Relaxed surfaces of CoPdV6 (P4/mmm)

Miller indices refer to the conventional cell with roughly a = 4.2 Å, c = 5.9 Å. A slab's termination, or an adsorbate's site, needn't be the most stable one. Unless it was free, the lattice is the bulk crystal's, which may come from another functional.

A (112) slab (4 Co, 4 Pd and 24 V atoms, net moment 4.9 μB), relaxed in RPBE:
32
Lattice="5.9925 0 0 0 8.4963 0 0 0 21.0299" pbc="T T F"
V 0 2.202 7.337
Pd 2.996 2.16 7.269
V 0 6.333 7.345
V 1.464 4.341 7.436
V 4.528 4.341 7.436
V 1.564 8.398 7.389
V 4.429 8.398 7.389
Co 2.996 6.344 7.509
V 2.996 0.013 9.417
V 1.49 2.226 9.423
V 4.502 2.226 9.423
V 1.459 6.327 9.378
V 4.533 6.327 9.378
Pd 0 0.049 9.495
Co 0 4.26 9.493
V 2.996 4.267 9.451
Co 2.996 2.166 11.537
Pd 2.996 6.377 11.535
V 0 2.159 11.579
V 1.506 4.2 11.607
V 4.486 4.2 11.607
V 0 6.413 11.613
V 1.537 0.099 11.652
V 4.455 0.099 11.652
Co 0 0.082 13.521
V 1.532 2.085 13.594
V 4.46 2.085 13.594
V 1.433 6.524 13.641
V 4.56 6.524 13.641
V 2.996 0.093 13.685
V 2.996 4.224 13.693
Pd 0 4.266 13.761

A (112) slab with CO added as an adsorbate (1 C, 8 Co, 1 O, 8 Pd and 48 V atoms, net moment 9.7 μB), relaxed in RPBE with the first 32 atoms held:
66
Lattice="5.9925 8.4963 0 -5.9925 8.4963 0 0 0 21.0299" pbc="T T F"
Pd -2.996 10.656 6.019
Pd 2.996 10.656 6.019
V 0 2.202 6.087
V 0 6.333 6.095
V -4.429 8.398 6.139
V -1.564 8.398 6.139
V 1.564 8.398 6.139
V 4.429 8.398 6.139
V 0 10.699 6.087
V 0 14.829 6.095
V -1.464 4.341 6.186
V 1.464 4.341 6.186
V -1.464 12.837 6.186
V 1.464 12.837 6.186
Co -2.996 6.344 6.259
Co 2.996 6.344 6.259
V -1.459 6.327 8.128
V 1.459 6.327 8.128
V -1.459 14.824 8.128
V 1.459 14.824 8.128
Pd 0 0.049 8.245
V -1.49 2.226 8.173
V 1.49 2.226 8.173
V -2.996 4.267 8.201
Co 0 4.26 8.243
V 2.996 4.267 8.201
V -2.996 8.509 8.167
Pd 0 8.545 8.245
V 2.996 8.509 8.167
V -1.49 10.723 8.173
V 1.49 10.723 8.173
Co 0 12.757 8.243
V -0.002 2.158 10.327
V 1.474 4.199 10.345
Pd -2.996 6.385 10.271
Pd 2.996 6.362 10.317
Co 2.996 10.641 10.292
Co -2.996 10.696 10.325
V 0.002 10.654 10.327
V -1.474 12.695 10.345
V -1.518 4.197 10.358
V -0.008 6.406 10.352
V -4.449 8.601 10.395
V -1.544 8.601 10.395
V 1.528 8.587 10.414
V 4.464 8.587 10.413
V 1.518 12.693 10.358
V 0.008 14.902 10.352
Co -0.01 0.1 12.259
V -1.379 6.51 12.317
Co 0.01 8.597 12.259
V 1.378 15.006 12.317
V -2.997 8.593 12.412
V -4.488 10.525 12.364
V -1.505 10.525 12.364
V 1.547 10.614 12.351
V 4.445 10.614 12.351
V 2.996 12.704 12.422
Pd 0.013 4.241 12.501
V 2.996 4.25 12.531
V 1.423 6.522 12.478
V 4.569 6.522 12.478
V 2.996 8.613 12.457
Pd -0.013 12.738 12.501
C 2.996 5.755 13.669
O 2.995 7.06 13.942

A (112) slab with CO added as an adsorbate (1 C, 8 Co, 1 O, 8 Pd and 48 V atoms, net moment 10.1 μB), relaxed in RPBE with the first 32 atoms held:
66
Lattice="5.9925 8.4963 0 -5.9925 8.4963 0 0 0 21.0299" pbc="T T F"
Pd -2.996 10.656 6.019
Pd 2.996 10.656 6.019
V 0 2.202 6.087
V 0 6.333 6.095
V -4.429 8.398 6.139
V -1.564 8.398 6.139
V 1.564 8.398 6.139
V 4.429 8.398 6.139
V 0 10.699 6.087
V 0 14.829 6.095
V -1.464 4.341 6.186
V 1.464 4.341 6.186
V -1.464 12.837 6.186
V 1.464 12.837 6.186
Co -2.996 6.344 6.259
Co 2.996 6.344 6.259
V -1.459 6.327 8.128
V 1.459 6.327 8.128
V -1.459 14.824 8.128
V 1.459 14.824 8.128
Pd 0 0.049 8.245
V -1.49 2.226 8.173
V 1.49 2.226 8.173
V -2.996 4.267 8.201
Co 0 4.26 8.243
V 2.996 4.267 8.201
V -2.996 8.509 8.167
Pd 0 8.545 8.245
V 2.996 8.509 8.167
V -1.49 10.723 8.173
V 1.49 10.723 8.173
Co 0 12.757 8.243
V -0.005 2.157 10.328
V 1.517 4.194 10.349
Pd -2.996 6.385 10.321
V 0.012 6.407 10.346
Pd 2.996 6.376 10.266
Co -2.996 10.63 10.309
V 0.005 10.654 10.328
Co 2.996 10.679 10.299
V -1.517 12.69 10.349
V -0.012 14.903 10.346
V -1.498 4.207 10.363
V -4.486 8.587 10.407
V -1.507 8.587 10.407
V 1.544 8.595 10.402
V 4.448 8.595 10.402
V 1.498 12.703 10.363
Co 0.015 0.086 12.262
V 1.418 6.507 12.342
V 4.575 6.507 12.342
Co -0.015 8.583 12.262
V -4.496 10.616 12.34
V -1.497 10.616 12.34
V 2.996 8.592 12.422
V 1.538 10.551 12.364
V 4.455 10.551 12.364
V -2.996 12.717 12.426
Pd 0.002 4.258 12.498
V -4.6 6.539 12.474
V -1.393 6.539 12.474
V -2.996 8.613 12.522
V 2.996 12.701 12.47
Pd -0.002 12.754 12.498
C -2.996 7.073 13.674
O -2.996 5.754 13.861

A (112) slab with CO added as an adsorbate (1 C, 8 Co, 1 O, 8 Pd and 48 V atoms, net moment 10.5 μB), relaxed in RPBE with the first 32 atoms held:
66
Lattice="5.9925 8.4963 0 -5.9925 8.4963 0 0 0 21.0299" pbc="T T F"
Pd -2.996 10.656 6.019
Pd 2.996 10.656 6.019
V 0 2.202 6.087
V 0 6.333 6.095
V -4.429 8.398 6.139
V -1.564 8.398 6.139
V 1.564 8.398 6.139
V 4.429 8.398 6.139
V 0 10.699 6.087
V 0 14.829 6.095
V -1.464 4.341 6.186
V 1.464 4.341 6.186
V -1.464 12.837 6.186
V 1.464 12.837 6.186
Co -2.996 6.344 6.259
Co 2.996 6.344 6.259
V -1.459 6.327 8.128
V 1.459 6.327 8.128
V -1.459 14.824 8.128
V 1.459 14.824 8.128
Pd 0 0.049 8.245
V -1.49 2.226 8.173
V 1.49 2.226 8.173
V -2.996 4.267 8.201
Co 0 4.26 8.243
V 2.996 4.267 8.201
V -2.996 8.509 8.167
Pd 0 8.545 8.245
V 2.996 8.509 8.167
V -1.49 10.723 8.173
V 1.49 10.723 8.173
Co 0 12.757 8.243
Pd -3.003 6.382 10.246
V -0.001 2.16 10.335
V -0.049 6.402 10.297
Pd 3.012 6.365 10.343
Co 2.995 10.621 10.312
Co -3.003 10.712 10.318
V -0.003 10.657 10.325
V 1.529 12.686 10.338
V 0.037 14.903 10.331
V -1.526 4.185 10.352
V 1.46 4.23 10.356
V -4.442 8.624 10.397
V -1.551 8.618 10.396
V 1.526 8.57 10.4
V 4.472 8.566 10.407
V -1.494 12.715 10.369
Co -0.034 8.613 12.242
Co 0.026 0.093 12.251
V -4.519 6.516 12.347
V -1.486 6.515 12.354
V 1.229 6.531 12.438
V -3.007 8.657 12.424
V 1.536 10.547 12.366
V 4.439 10.53 12.368
V -4.457 10.611 12.371
V -1.528 10.575 12.358
V 3.012 12.673 12.441
Pd -0.036 4.234 12.5
V 2.97 8.472 12.453
Pd 0.062 12.727 12.463
V -1.25 15.069 12.54
V 3.038 4.421 12.594
C 2.868 6.457 13.468
O 3.753 5.68 14.109
